Relaxed structures from a DFT study of interstitial H near the interface of Al2O3 on Al0.25Ga0.75N(0001)

They can include metastable forms and reference structures, such as a clean host or a free molecule. Learned potentials proposed many of the starting structures, and made any amorphous part.

A periodic cell (Al71Ga56H5N75O79, net moment 1 μB), relaxed in r2SCAN:
286
Lattice="11.4785 0 0 -0.4415 11.47 0 -0.3357 -0.4538 23.5157" pbc="T T T"
N 3.491 0.886 0.011
N 5.577 3.178 0.033
N 8.721 2.398 0.145
N 2.529 4 0.118
N 10.947 4.796 0.109
N 7.842 5.495 0.063
N 0.8 10.091 0.057
N 0.354 1.683 0.191
N 4.711 6.29 0.199
N 6.919 8.593 0.181
N 6.534 0.164 0.31
N 1.734 7.081 0.271
N 10.039 7.843 0.322
N 3.947 9.328 0.251
N 9.111 10.921 0.326
Al 5.173 1.458 0.722
Ga 2.18 2.179 0.717
Ga 10.473 3.007 0.743
Ga 7.348 3.719 0.684
Ga 4.322 4.464 0.762
Ga 1.218 5.254 0.8
Ga 9.569 6 0.807
Ga 6.538 6.763 0.777
Al 3.485 7.572 0.84
Ga 0.353 8.352 0.846
Ga 2.564 10.623 0.753
Ga 10.954 11.339 0.8
Al 8.281 0.72 0.875
Ga 8.665 9.091 0.895
Al 5.664 9.837 0.855
N 5.169 1.393 2.666
N 2.15 2.169 2.692
N 10.511 2.97 2.697
N 7.395 3.725 2.684
N 4.314 4.489 2.721
N 6.52 6.797 2.732
N 3.394 7.557 2.727
N 5.659 9.892 2.741
N 2.549 10.668 2.714
N 10.944 11.371 2.743
N 8.235 0.684 2.753
N 1.235 5.304 2.752
N 9.609 6.012 2.761
N 0.391 8.305 2.787
N 8.721 9.088 2.811
Al 6.498 0.184 3.336
Al 3.441 0.932 3.327
Ga 0.361 1.699 3.344
Ga 8.732 2.475 3.35
Ga 5.636 3.192 3.316
Ga 2.545 3.977 3.334
Ga 4.749 6.282 3.348
Ga 3.867 9.362 3.339
Ga 10.947 4.745 3.376
Ga 7.829 5.501 3.354
Al 1.679 7.044 3.37
Ga 10.066 7.805 3.378
Ga 6.948 8.578 3.401
Ga 0.805 10.114 3.386
Ga 9.157 10.89 3.382
N 6.518 0.178 5.237
N 3.405 0.895 5.244
N 0.311 1.722 5.301
N 8.784 2.474 5.31
N 5.644 3.212 5.276
N 2.544 3.981 5.286
N 10.927 4.703 5.338
N 7.81 5.542 5.309
N 4.795 6.313 5.306
N 1.663 7.036 5.269
N 10.034 7.837 5.33
N 3.841 9.383 5.289
N 0.825 10.125 5.332
N 9.163 10.835 5.333
N 6.987 8.559 5.352
Ga 11.382 -0.085 5.936
Ga 8.282 0.679 5.92
Ga 5.172 1.428 5.899
Ga 2.099 2.194 5.927
Al 10.506 2.954 5.946
Ga 7.415 3.731 5.914
Ga 4.32 4.505 5.885
Ga 1.222 5.255 5.945
Ga 9.606 6.023 5.917
Al 6.529 6.803 5.905
Ga 3.429 7.579 5.91
Ga 0.346 8.328 5.933
Al 8.732 9.083 5.925
Ga 5.631 9.866 5.91
Al 2.553 10.629 5.91
N 4.276 4.496 7.828
N 6.536 6.804 7.794
N 8.751 9.091 7.822
N 2.583 10.594 7.803
N -0.09 -0.06 7.885
N 8.281 0.705 7.881
N 5.158 1.444 7.852
N 2.065 2.25 7.896
N 10.506 2.897 7.86
N 7.443 3.697 7.869
N 1.253 5.23 7.923
N 9.621 6.009 7.86
N 3.436 7.62 7.865
N 0.349 8.32 7.884
N 5.589 9.873 7.86
Ga 5.631 3.234 8.437
Ga 4.762 6.298 8.41
Ga 6.963 8.614 8.437
Ga 6.5 0.191 8.499
Ga 3.388 0.92 8.505
Al 0.347 1.671 8.539
Al 8.754 2.445 8.461
Al 2.577 3.976 8.472
Ga 10.911 4.714 8.502
Ga 7.843 5.521 8.464
Ga 1.68 7.056 8.503
Ga 10.06 7.792 8.503
Al 3.861 9.374 8.466
Ga 0.809 10.105 8.529
Ga 9.183 10.878 8.494
H 1.619 0.413 9.369
N 8.778 2.467 10.348
N 4.77 6.279 10.331
N 5.609 3.273 10.376
N 2.657 3.979 10.387
N 7.814 5.536 10.415
N 6.94 8.696 10.373
N 3.858 9.414 10.366
N 9.218 10.881 10.444
N 6.469 0.204 10.464
N 3.391 0.895 10.504
N 0.297 1.693 10.519
N 10.877 4.699 10.477
N 1.696 7.026 10.479
N 10.061 7.756 10.452
N 0.849 10.027 10.521
Ga 7.409 3.717 10.917
Ga 1.238 5.198 10.887
Ga 5.145 1.518 11.039
Al 4.387 4.563 10.983
Ga 6.505 6.864 10.956
Ga 3.497 7.596 10.972
Ga 8.749 9.105 10.999
Al 5.599 9.906 10.988
Ga 8.286 0.683 11.064
Ga 2.092 2.236 11.08
Al 10.451 2.941 11.053
Ga 0.338 8.242 11.15
Al 2.559 10.594 11.122
Ga -0.064 -0.189 11.199
Ga 9.541 6.009 11.171
H 8.321 0.687 12.598
O 4.746 4.766 12.745
O 1.17 4.993 12.719
O 6.602 7.338 12.725
O 5.341 9.902 12.73
O 7.343 3.369 12.752
O 3.875 7.476 12.777
O 9.071 8.958 12.823
O 4.745 2.028 12.858
O 10.407 2.983 12.878
O 2.595 10.781 12.917
O 1.878 2.431 12.997
O 9.008 6.104 13.007
O -0.246 10.726 13
O 0.235 7.872 13.053
Al 5.699 3.395 13.628
Al 8.161 7.642 13.555
Al 0.516 3.57 13.674
Al 5.326 8.286 13.696
Al 8.764 2.85 13.754
Al 3.992 6.028 13.802
Al 0.842 6.372 13.785
Al 4.176 10.73 13.834
Al 3.326 2.174 13.993
Al 10.576 9.187 13.953
Al 1.146 11.157 14.193
O 8.693 1.278 14.625
O -0.357 5.346 14.596
O 2.41 6.169 14.656
O 5.551 0.397 14.82
O 4.15 3.554 14.843
Al 9.34 5.7 14.795
O 6.97 8.557 14.755
O 5.107 6.768 14.917
O 4.249 9.3 14.867
O 3.102 0.698 15.002
O 9.609 7.598 14.986
O 0.444 0.803 15.062
O 6.692 2.913 15.088
O 9.034 3.949 15.06
O 0.757 9.65 15.125
O 9.479 10.191 15.122
Al 10.172 0.444 15.26
Al 7.049 1.086 15.439
O 0.868 3.355 15.406
O 7.529 5.848 15.521
Al 8.004 9.543 15.847
Al 6.514 7.23 16.01
Al 7.503 4.138 16.185
Al -0.111 4.741 16.334
Al 4.515 0.758 16.357
Al 2.358 6.355 16.425
O 7.269 11.011 16.415
Al 0.558 1.929 16.555
Al 4.354 3.872 16.587
Al 4.034 9.031 16.558
O 2.519 8.103 16.737
O 10.313 1.281 16.783
O 9.751 5.692 16.819
Al 0.995 9.117 16.776
O 0.741 6.146 16.878
Al 9.654 7.474 16.907
O 6.153 1.344 17.041
O 7.991 8.167 16.981
O 3.818 2.275 17.13
O 5.934 4.428 17.23
O 5.315 7.946 17.221
O 3.27 5.12 17.293
O 10.811 8.781 17.3
O 3.955 10.663 17.297
O -0.205 3.411 17.552
O 8.49 3.704 17.67
Al 7.163 0.294 17.938
O 1.515 1.324 17.992
Al 9.612 2.386 17.953
O 1.573 9.81 18.364
Al 9.08 5.25 18.558
O 8.487 1.112 18.655
Al 3.27 2.237 18.811
O 9.727 7.121 18.864
Al 5.068 7.581 18.943
Al 10.275 9.208 18.975
Al 1.521 -0.082 19.101
Al 5.891 4.547 19.053
O 5.9 10.708 19.091
O 2.105 3.593 19.208
Al 2.924 5.223 19.243
O 8.679 10.021 19.203
Al 4.084 10.572 19.216
O -0.632 10.922 19.181
Al 0.278 3.364 19.336
O 4.648 5.919 19.306
O 3.744 8.731 19.261
O 1.687 6.564 19.358
O 3.401 0.529 19.47
O 10.559 2.061 19.483
O 4.788 3.191 19.526
O 10.643 4.844 19.496
Al 1.947 8.368 19.524
Al 9.847 0.391 19.563
O 7.528 5.127 19.573
Al -0.18 6.576 19.692
Al 7.107 9.602 19.72
O 6.498 8.008 19.802
O 0.12 8.431 19.951
O 1.581 -0.343 21.018
O 6.708 1.988 21.212
O 0.543 3.525 21.217
O 3.038 5.039 21.172
O 3.983 10.53 21.19
O 9.289 0.524 21.289
O 2.047 8.588 21.344
O 3.4 2.204 21.425
Al 5.222 2.849 21.414
O 5.789 4.675 21.417
Al 3.18 0.377 21.547
O 8.928 3.764 21.466
Al 7.586 5.045 21.511
O 10.817 6.289 21.457
O 7.228 9.675 21.492
O 8.015 6.841 21.602
O 4.819 7.557 21.592
O 10.015 9.195 21.614
Al 0.47 9.517 21.624
Al 10.587 4.464 21.707
Al 8.327 2.034 21.764
Al 2.234 3.555 21.752
Al 4.464 5.811 21.847
Al 6.621 7.99 21.751
Al 3.669 8.921 21.902
Al 9.625 7.457 22.011
Al 8.741 10.393 22.023
H 0.013 1.206 22.684
H 6.226 -0.309 22.799
H 1.363 6.648 22.766

A periodic cell (Al71Ga56H5N75O79, charge +1), relaxed in r2SCAN:
286
Lattice="11.4785 0 0 -0.4415 11.47 0 -0.3357 -0.4538 23.5157" pbc="T T T"
N 3.484 0.89 0.013
N 5.57 3.183 0.038
N 8.712 2.406 0.141
N 2.523 4.007 0.118
N 10.941 4.805 0.106
N 7.835 5.501 0.065
N 0.795 10.097 0.063
N 0.348 1.69 0.192
N 4.704 6.296 0.202
N 6.911 8.598 0.184
N 6.524 0.168 0.311
N 1.728 7.088 0.278
N 10.035 7.85 0.325
N 3.939 9.334 0.256
N 9.105 10.928 0.33
Al 5.165 1.464 0.72
Ga 2.177 2.186 0.708
Ga 10.462 3.017 0.729
Ga 7.339 3.726 0.677
Ga 4.315 4.47 0.76
Ga 1.212 5.26 0.794
Ga 9.562 6.007 0.8
Ga 6.531 6.767 0.774
Al 3.479 7.578 0.842
Ga 0.348 8.359 0.847
Ga 2.558 10.629 0.754
Ga 10.948 11.346 0.797
Al 8.269 0.729 0.864
Ga 8.657 9.094 0.888
Al 5.656 9.841 0.855
N 8.219 0.695 2.745
N 5.156 1.398 2.671
N 2.148 2.176 2.688
N 10.497 2.985 2.686
N 7.385 3.733 2.683
N 4.306 4.495 2.724
N 6.512 6.802 2.734
N 3.389 7.564 2.734
N 5.649 9.897 2.747
N 2.54 10.672 2.725
N 10.934 11.382 2.75
N 1.23 5.31 2.754
N 9.6 6.023 2.759
N 0.386 8.314 2.796
N 8.712 9.09 2.807
Al 6.486 0.191 3.328
Al 3.43 0.936 3.329
Ga 0.355 1.726 3.311
Ga 8.722 2.484 3.336
Ga 5.628 3.197 3.31
Ga 2.54 3.982 3.328
Ga 7.822 5.507 3.347
Ga 4.744 6.286 3.344
Ga 3.86 9.367 3.34
Ga 9.132 10.897 3.35
Ga 10.938 4.758 3.362
Al 1.675 7.049 3.367
Ga 10.059 7.812 3.37
Ga 6.94 8.58 3.393
Ga 0.797 10.122 3.383
N 6.504 0.184 5.234
N 3.389 0.892 5.26
N 0.302 1.765 5.27
N 8.774 2.482 5.304
N 5.636 3.212 5.276
N 2.539 3.978 5.289
N 10.918 4.723 5.329
N 7.807 5.547 5.308
N 4.791 6.314 5.309
N 1.661 7.042 5.275
N 10.034 7.848 5.332
N 3.829 9.388 5.304
N 9.13 10.843 5.307
N 6.984 8.562 5.351
N 0.796 10.149 5.357
Ga 11.327 -0.028 5.813
Ga 8.263 0.692 5.907
Ga 5.162 1.431 5.896
Ga 2.088 2.196 5.926
Al 10.489 2.984 5.927
Ga 7.406 3.737 5.906
Ga 4.315 4.506 5.88
Ga 1.216 5.251 5.928
Ga 9.598 6.034 5.91
Al 6.527 6.806 5.9
Ga 3.429 7.577 5.906
Ga 0.342 8.333 5.918
Al 8.729 9.089 5.91
Ga 5.634 9.87 5.896
Al 2.537 10.628 5.913
N 11.272 0.136 7.791
N 10.479 2.948 7.846
N 4.273 4.488 7.827
N 6.543 6.806 7.792
N 8.777 9.097 7.814
N 2.589 10.574 7.842
N 8.281 0.712 7.875
N 5.148 1.433 7.854
N 2.056 2.21 7.918
N 7.433 3.698 7.865
N 1.254 5.184 7.913
N 9.616 6.024 7.86
N 3.444 7.613 7.872
N 0.371 8.249 7.889
N 5.622 9.875 7.852
H 0.198 11.055 7.878
Ga 5.628 3.227 8.436
Ga 4.778 6.283 8.412
Ga 6.986 8.606 8.436
Ga 6.504 0.198 8.503
Ga 3.394 0.919 8.533
Al 0.314 1.792 8.545
Al 8.742 2.457 8.458
Al 2.587 3.948 8.476
Ga 10.896 4.738 8.51
Ga 7.842 5.517 8.465
Ga 1.719 6.952 8.505
Ga 10.055 7.785 8.522
Al 3.941 9.35 8.469
Ga 9.151 10.875 8.495
Ga 1.163 9.706 8.75
N 8.786 2.457 10.343
N 4.783 6.269 10.331
N 5.611 3.26 10.372
N 2.664 3.965 10.387
N 7.822 5.525 10.415
N 6.959 8.69 10.37
N 3.873 9.403 10.367
N 9.241 10.87 10.429
N 6.473 0.199 10.466
N 3.374 0.874 10.496
N 0.311 1.676 10.483
N 10.885 4.689 10.481
N 1.708 7.011 10.482
N 10.076 7.747 10.465
N 0.896 9.996 10.577
Ga 7.411 3.705 10.919
Ga 1.246 5.177 10.905
Ga 5.137 1.511 11.044
Al 4.396 4.552 10.988
Ga 6.518 6.854 10.965
Ga 3.515 7.579 10.985
Ga 8.763 9.099 11.013
Al 5.623 9.899 10.997
Ga 8.296 0.678 11.065
Ga 2.094 2.222 11.083
Al 10.459 2.925 11.057
Ga -0.051 -0.187 11.188
Ga 9.542 5.993 11.188
Ga 0.339 8.195 11.212
Al 2.606 10.596 11.17
H 8.354 0.644 12.596
O 7.342 3.346 12.748
O 4.76 4.763 12.742
O 1.182 4.983 12.73
O 6.62 7.341 12.724
O 5.354 9.896 12.732
O 3.889 7.468 12.783
O 9.092 8.953 12.828
O 4.73 2.029 12.853
O 10.409 2.968 12.874
O 2.621 10.78 12.943
O 1.869 2.417 12.99
O 9.017 6.098 13.012
O -0.22 10.722 12.978
O 0.252 7.856 13.08
Al 5.697 3.387 13.632
Al 8.177 7.64 13.57
Al 0.509 3.564 13.687
Al 5.343 8.275 13.708
Al 8.761 2.845 13.758
Al 4.006 6.017 13.811
Al 0.854 6.352 13.815
Al 4.201 10.719 13.849
Al 3.315 2.179 14.003
Al 10.586 9.189 13.979
Al 1.148 11.17 14.207
O 8.682 1.271 14.619
O -0.357 5.315 14.59
O 2.428 6.162 14.662
O 5.542 0.409 14.823
O 4.147 3.561 14.84
Al 9.344 5.691 14.81
O 6.981 8.556 14.757
O 5.124 6.762 14.917
O 4.271 9.293 14.876
O 3.082 0.712 15.018
O 9.623 7.595 14.986
O 0.427 0.806 15.056
O 6.689 2.914 15.088
O 9.031 3.941 15.062
O 0.745 9.654 15.123
O 9.476 10.194 15.122
Al 10.159 0.448 15.27
Al 7.044 1.089 15.448
O 0.887 3.349 15.412
O 7.538 5.849 15.521
Al 8.004 9.547 15.857
Al 6.524 7.229 16.021
Al 7.499 4.138 16.188
Al -0.101 4.741 16.34
Al 4.506 0.766 16.367
Al 2.368 6.365 16.429
O 7.266 11.015 16.419
Al 0.558 1.929 16.559
Al 4.349 3.878 16.589
Al 4.042 9.036 16.57
O 2.523 8.114 16.73
O 10.308 1.29 16.785
O 9.758 5.688 16.814
O 0.738 6.171 16.842
Al 0.994 9.118 16.778
Al 9.662 7.471 16.913
O 6.149 1.348 17.045
O 7.997 8.163 16.981
O 3.815 2.283 17.133
O 5.931 4.436 17.227
O 5.318 7.945 17.226
O 3.265 5.124 17.298
O 10.809 8.787 17.299
O 3.953 10.669 17.3
O -0.2 3.416 17.555
O 8.487 3.709 17.672
Al 7.158 0.299 17.945
O 1.515 1.325 17.992
Al 9.608 2.392 17.959
O 1.569 9.813 18.365
Al 9.077 5.253 18.561
O 8.483 1.117 18.659
Al 3.267 2.242 18.814
O 9.726 7.117 18.858
Al 5.067 7.585 18.949
Al 10.275 9.219 18.973
Al 1.519 -0.079 19.103
Al 5.887 4.553 19.053
O 5.897 10.711 19.095
O 2.102 3.596 19.215
Al 2.92 5.227 19.248
O 8.677 10.025 19.205
Al 4.082 10.576 19.222
O -0.635 10.93 19.18
Al 0.276 3.366 19.341
O 4.644 5.923 19.31
O 1.678 6.568 19.348
O 3.74 8.735 19.261
O 3.398 0.533 19.474
O 10.556 2.066 19.485
O 4.784 3.197 19.526
O 10.64 4.846 19.503
Al 1.942 8.371 19.526
Al 9.844 0.397 19.566
O 7.523 5.133 19.573
Al -0.185 6.581 19.697
Al 7.104 9.608 19.725
O 6.495 8.013 19.808
O 0.114 8.436 19.953
O 1.577 -0.341 21.02
O 6.699 1.989 21.214
O 0.537 3.526 21.222
O 3.03 5.048 21.175
O 3.977 10.533 21.194
O 9.286 0.53 21.292
O 2.041 8.588 21.347
O 3.396 2.209 21.428
Al 5.215 2.854 21.41
O 5.784 4.679 21.421
Al 3.176 0.381 21.545
O 8.92 3.77 21.467
Al 7.58 5.051 21.508
O 10.814 6.296 21.459
O 7.225 9.68 21.497
O 8.012 6.846 21.606
O 4.814 7.562 21.596
O 10.013 9.202 21.621
Al 0.465 9.521 21.624
Al 2.229 3.56 21.75
Al 10.581 4.47 21.701
Al 8.319 2.04 21.758
Al 4.459 5.816 21.847
Al 6.616 7.995 21.752
Al 3.662 8.924 21.904
Al 9.621 7.464 22.012
Al 8.737 10.399 22.025
H 0.007 1.21 22.686
H 6.211 -0.305 22.8
H 1.357 6.658 22.773

A periodic cell (Al71Ga56H5N75O79, charge +1), relaxed in r2SCAN:
286
Lattice="11.4785 0 0 -0.4415 11.47 0 -0.3357 -0.4538 23.5157" pbc="T T T"
N 3.49 0.89 0.016
N 5.575 3.183 0.039
N 8.718 2.402 0.146
N 2.528 4.004 0.118
N 10.943 4.799 0.105
N 7.837 5.499 0.068
N 0.8 10.095 0.072
N 0.353 1.687 0.194
N 4.707 6.296 0.203
N 6.919 8.598 0.189
N 6.534 0.167 0.314
N 1.73 7.086 0.286
N 10.038 7.847 0.337
N 3.945 9.333 0.258
N 9.112 10.926 0.333
Al 5.175 1.464 0.716
Ga 2.18 2.183 0.708
Ga 10.469 3.012 0.734
Ga 7.344 3.722 0.675
Ga 4.321 4.469 0.757
Ga 1.213 5.252 0.789
Ga 9.564 5.998 0.797
Ga 6.534 6.768 0.774
Al 3.484 7.578 0.841
Ga 0.351 8.357 0.848
Ga 2.567 10.63 0.752
Ga 10.952 11.347 0.799
Al 8.28 0.725 0.874
Ga 8.661 9.098 0.896
Al 5.663 9.842 0.855
N 5.174 1.398 2.664
N 2.15 2.172 2.691
N 10.508 2.974 2.695
N 7.393 3.727 2.681
N 4.312 4.496 2.723
N 6.514 6.804 2.736
N 3.389 7.564 2.737
N 5.656 9.897 2.747
N 2.549 10.676 2.727
N 8.238 0.686 2.758
N 1.231 5.301 2.751
N 9.601 6.01 2.759
N 0.386 8.308 2.814
N 8.72 9.096 2.821
N 10.947 11.378 2.754
Al 6.5 0.19 3.333
Al 3.449 0.948 3.319
Ga 0.363 1.714 3.337
Ga 8.729 2.48 3.345
Ga 5.636 3.198 3.308
Ga 2.548 3.976 3.323
Ga 7.816 5.5 3.34
Ga 4.746 6.287 3.346
Ga 10.05 7.8 3.349
Ga 3.867 9.369 3.339
Ga 10.942 4.746 3.365
Al 1.68 7.035 3.353
Ga 6.944 8.583 3.4
Ga 0.806 10.118 3.357
Ga 9.159 10.898 3.383
N 6.521 0.183 5.238
N 3.443 0.945 5.239
N 0.312 1.778 5.301
N 8.781 2.48 5.311
N 5.647 3.228 5.271
N 2.561 3.963 5.282
N 10.918 4.719 5.338
N 7.774 5.534 5.301
N 4.782 6.327 5.309
N 1.678 6.982 5.264
N 9.977 7.798 5.317
N 3.836 9.396 5.298
N 0.883 10.369 5.315
N 9.175 10.844 5.344
N 6.989 8.566 5.356
Ga 8.277 0.687 5.925
Ga 5.2 1.457 5.903
Ga 2.11 2.194 5.944
Al 10.491 2.977 5.949
Ga 7.404 3.725 5.918
Ga 4.327 4.513 5.89
Ga 9.534 5.965 5.923
Al 6.517 6.812 5.909
Ga 3.435 7.593 5.926
Al 8.723 9.097 5.939
Ga 5.641 9.873 5.915
Al 2.651 10.717 5.928
Ga 11.334 0.031 5.969
Ga 1.24 5.171 5.954
Ga 0.211 7.844 6.04
H 0.742 9.623 5.991
N 4.27 4.498 7.83
N 6.534 6.81 7.797
N 8.754 9.099 7.829
N 2.572 10.612 7.816
N -0.06 -0.046 7.915
N 8.287 0.707 7.884
N 5.163 1.449 7.853
N 2.059 2.228 7.921
N 10.498 2.907 7.859
N 7.439 3.7 7.871
N 1.252 5.221 7.926
N 9.613 6.011 7.862
N 3.431 7.627 7.872
N 0.34 8.291 7.879
N 5.585 9.879 7.861
Ga 5.629 3.238 8.449
Ga 4.762 6.298 8.422
Ga 6.957 8.62 8.45
Ga 6.503 0.196 8.51
Ga 3.401 0.932 8.523
Al 8.748 2.449 8.471
Al 2.579 3.965 8.49
Ga 10.903 4.717 8.52
Ga 7.83 5.52 8.482
Ga 1.704 7.036 8.54
Ga 10.022 7.789 8.543
Al 3.861 9.381 8.479
Ga 0.811 10.108 8.535
Ga 9.189 10.887 8.511
Al 0.333 1.697 8.555
N 4.768 6.281 10.337
N 8.779 2.466 10.352
N 5.605 3.272 10.38
N 2.656 3.98 10.395
N 7.812 5.537 10.424
N 6.938 8.699 10.38
N 3.855 9.416 10.37
N 6.461 0.207 10.467
N 3.368 0.891 10.485
N 0.305 1.682 10.497
N 10.877 4.697 10.484
N 1.695 7.029 10.491
N 10.059 7.759 10.468
N 0.849 10.04 10.487
N 9.215 10.883 10.45
Ga 7.407 3.713 10.928
Ga 1.237 5.196 10.905
Ga 5.125 1.516 11.041
Al 4.386 4.564 10.997
Ga 6.503 6.865 10.972
Ga 3.502 7.601 10.989
Ga 8.741 9.112 11.02
Al 5.596 9.911 11.001
Ga 8.279 0.685 11.076
Ga 2.086 2.23 11.081
Al 10.459 2.928 11.058
Al 2.554 10.599 11.117
Ga -0.061 -0.184 11.192
Ga 9.539 6.005 11.194
Ga 0.339 8.256 11.161
H 8.314 0.677 12.608
O 1.173 4.994 12.728
O 6.603 7.346 12.733
O 5.335 9.909 12.736
O 7.34 3.362 12.756
O 4.752 4.77 12.751
O 3.877 7.479 12.786
O 9.071 8.956 12.833
O 4.733 2.029 12.853
O 10.409 2.979 12.878
O 2.589 10.78 12.907
O 1.87 2.428 12.993
O 9.007 6.103 13.015
O 0.239 7.873 13.049
O -0.239 10.72 12.985
Al 5.694 3.39 13.635
Al 8.161 7.643 13.573
Al 0.512 3.573 13.683
Al 5.326 8.295 13.709
Al 8.763 2.851 13.761
Al 3.996 6.031 13.812
Al 0.845 6.375 13.797
Al 4.165 10.741 13.842
Al 3.317 2.174 13.996
Al 10.577 9.187 13.965
Al 1.143 11.156 14.191
O 8.693 1.278 14.626
O -0.356 5.34 14.597
O 2.413 6.172 14.661
O 5.552 0.405 14.822
O 4.146 3.551 14.842
Al 9.342 5.699 14.808
O 6.97 8.563 14.763
O 5.109 6.776 14.925
O 4.244 9.308 14.872
O 3.105 0.686 14.992
O 9.614 7.599 14.989
O 0.442 0.802 15.062
O 6.692 2.916 15.09
O 9.034 3.949 15.065
O 0.749 9.646 15.121
O 9.478 10.194 15.124
Al 10.169 0.447 15.268
Al 7.05 1.089 15.445
O 0.874 3.354 15.412
O 7.532 5.854 15.523
Al 8.004 9.549 15.856
Al 6.516 7.234 16.021
Al 7.502 4.141 16.188
Al -0.106 4.744 16.34
Al 4.519 0.76 16.361
Al 2.361 6.361 16.43
O 7.271 11.017 16.423
Al 0.558 1.931 16.56
Al 4.35 3.873 16.587
Al 4.035 9.037 16.564
O 2.521 8.109 16.74
O 10.314 1.287 16.788
O 9.753 5.693 16.82
Al 0.995 9.118 16.777
O 0.74 6.158 16.872
Al 9.657 7.476 16.913
O 6.152 1.349 17.046
O 7.994 8.169 16.986
O 3.814 2.275 17.126
O 5.931 4.434 17.227
O 5.316 7.953 17.229
O 3.267 5.121 17.298
O 10.811 8.786 17.302
O 3.955 10.668 17.304
O -0.203 3.417 17.558
O 8.488 3.709 17.675
Al 7.161 0.3 17.945
O 1.518 1.331 17.999
Al 9.61 2.391 17.959
O 1.571 9.813 18.367
Al 9.078 5.254 18.562
O 8.486 1.116 18.662
Al 3.26 2.237 18.805
O 9.728 7.119 18.867
Al 5.067 7.586 18.949
Al 5.887 4.552 19.048
Al 10.278 9.217 18.974
Al 1.521 -0.079 19.105
O 5.9 10.712 19.098
O 2.104 3.596 19.218
Al 2.922 5.227 19.245
O 8.682 10.024 19.217
Al 4.085 10.576 19.22
O -0.632 10.93 19.183
Al 0.278 3.365 19.34
O 4.646 5.924 19.313
O 3.743 8.736 19.273
O 1.682 6.568 19.359
O 3.398 0.532 19.478
O 10.557 2.066 19.488
O 4.785 3.195 19.524
O 10.638 4.844 19.515
Al 1.945 8.372 19.528
Al 9.847 0.396 19.568
O 7.523 5.133 19.575
Al -0.182 6.582 19.699
Al 7.106 9.607 19.726
O 6.496 8.012 19.811
O 0.116 8.438 19.958
O 1.579 -0.342 21.026
O 6.702 1.986 21.219
O 0.54 3.522 21.224
O 3.033 5.046 21.177
O 3.983 10.534 21.198
O 9.291 0.529 21.296
O 3.401 2.208 21.433
Al 5.218 2.853 21.403
O 5.786 4.677 21.424
O 2.043 8.587 21.353
Al 3.181 0.381 21.543
O 8.92 3.768 21.47
Al 7.581 5.049 21.504
O 10.819 6.296 21.466
O 7.228 9.679 21.5
O 8.016 6.844 21.612
O 4.82 7.561 21.604
O 10.018 9.199 21.633
Al 0.468 9.519 21.626
Al 2.233 3.558 21.746
Al 10.583 4.468 21.692
Al 8.323 2.037 21.76
Al 4.462 5.815 21.845
Al 6.62 7.994 21.752
Al 3.667 8.924 21.902
Al 9.625 7.462 22.019
Al 8.741 10.397 22.026
H 0.01 1.208 22.687
H 6.228 -0.307 22.803
H 1.357 6.659 22.78
